Relaxed structures: Zn0.125Cd0.875Se/Zn0.125Cd0.25Mg0.625S0.125Se0.875 on Zn0.25Cd0.75Se(001)

Each layer is strained to the substrate's lattice, and an alloy is one quasirandom cell.

Bulk Zn0.125Cd0.25Mg0.625S0.125Se0.875, strained in its (001) plane (4 Cd, 10 Mg, 2 S, 14 Se and 2 Zn atoms), relaxed in r2SCAN+rVV10:
32
Lattice="8.4825 0 0 0 8.4825 0 0 0 11.5549" pbc="T T T"
Cd 0.004 0.016 0.687
Mg 4.244 0.003 0.651
Cd 0.002 4.222 0.718
Mg 4.251 4.234 0.693
Se 2.182 0.011 2.188
Se 2.169 4.272 2.239
Se 6.321 4.308 2.221
Se 6.308 8.4 2.176
Mg 2.122 2.12 3.633
Cd 6.349 2.098 3.663
Mg 2.064 6.415 3.702
Mg 6.423 6.37 3.753
Se 0.054 2.016 5.139
Se 4.235 6.352 5.116
S 0.011 6.475 5.116
Se 4.169 2.134 5.153
Cd 0.042 4.296 6.524
Zn 0.002 8.423 6.496
Mg 4.245 8.48 6.533
Mg 4.18 4.248 6.582
Se 6.434 0.046 7.915
Se 2.053 8.454 7.886
S 2.162 4.248 7.968
Se 6.322 4.189 7.996
Zn 6.363 2.102 9.327
Mg 2.124 2.155 9.261
Mg 2.122 6.305 9.301
Mg 6.35 6.375 9.358
Se 4.293 2.121 10.725
Se 8.436 2.131 10.661
Se 0.014 6.347 10.718
Se 4.221 6.354 10.782

A superlattice of the two layers (27 Cd, 15 Mg, 3 S, 45 Se and 6 Zn atoms), relaxed in r2SCAN:
96
Lattice="8.4825 0 0 0 8.4825 0 0 0 35.7551" pbc="T T T"
Cd 8.457 4.295 0.721
Zn 8.466 8.435 0.735
Cd 4.271 4.245 0.805
Cd 4.268 8.48 0.833
Se 1.988 8.458 2.179
Se 6.499 0.095 2.268
Se 2.099 4.258 2.277
Se 6.389 4.138 2.369
Cd 2.092 2.088 3.767
Zn 6.401 2.093 3.755
Cd 2.095 6.389 3.808
Cd 6.383 6.387 3.774
Se 4.358 2.103 5.178
Se 8.37 2.117 5.241
Se 4.247 6.36 5.325
Se 8.473 6.357 5.371
Cd 4.258 0.035 6.84
Cd 4.261 4.19 6.847
Cd 8.463 0.035 6.864
Cd 8.465 4.199 6.874
Se 2.122 0.01 8.403
Se 6.356 0.002 8.435
Se 2.118 4.235 8.433
Se 6.364 4.238 8.465
Cd 2.082 2.106 10.004
Cd 6.393 2.104 10.015
Cd 2.08 6.382 10.013
Cd 6.389 6.379 10.02
Se 4.236 2.12 11.511
Se 4.241 6.362 11.545
Se 8.479 2.013 11.634
Se 8.466 6.483 11.668
Cd 4.27 0.019 13.092
Zn 8.456 0.03 13.106
Cd 4.274 4.222 13.083
Cd 8.454 4.23 13.093
Se 2.018 0.018 14.488
Se 6.461 0.121 14.596
Se 2.131 4.234 14.598
Se 6.355 4.127 14.701
Cd 2.147 2.092 16.128
Zn 6.362 2.1 16.106
Cd 2.131 6.401 16.079
Cd 6.354 6.395 16.077
Se 8.376 2.118 17.531
Se 4.368 2.109 17.604
Se 0.004 6.367 17.611
Se 4.239 6.372 17.667
Mg 4.26 0.004 19.094
Cd 8.464 0.023 19.137
Mg 4.255 4.24 19.097
Cd 8.474 4.22 19.13
Se 2.171 4.258 20.637
Se 6.312 4.324 20.641
Se 6.298 8.411 20.632
Se 2.182 8.48 20.605
Mg 2.119 2.11 22.035
Cd 6.34 2.123 22.097
Mg 2.065 6.392 22.113
Mg 6.425 6.378 22.178
Se 0.06 2.019 23.548
Se 4.23 6.35 23.527
S 0.017 6.471 23.528
Se 4.152 2.132 23.567
Cd 0.043 4.293 24.943
Zn 0.007 8.425 24.906
Mg 4.239 8.479 24.94
Mg 4.178 4.245 24.982
Se 6.427 0.044 26.316
Se 2.058 8.463 26.299
S 2.172 4.248 26.374
Se 6.312 4.186 26.4
Zn 6.354 2.098 27.735
Mg 2.135 2.165 27.673
Mg 2.145 6.306 27.691
Mg 6.348 6.373 27.753
Se 8.441 2.135 29.05
Se 4.287 2.121 29.147
Se 0.025 6.339 29.083
Se 4.225 6.353 29.185
Cd 0.027 0.005 30.605
Mg 4.23 8.477 30.618
Cd 0.006 4.229 30.658
Mg 4.244 4.243 30.661
Se 6.325 8.4 32.084
Se 2.158 4.267 32.204
Se 6.329 4.325 32.165
Se 2.171 8.467 32.153
Mg 2.098 2.104 33.578
Cd 6.374 2.09 33.569
Mg 2.041 6.396 33.684
Mg 6.449 6.402 33.673
Se 4.185 2.114 35.029
Se 4.259 6.371 35.004
Se 0.042 2.007 35.102
S 8.469 6.492 35.096
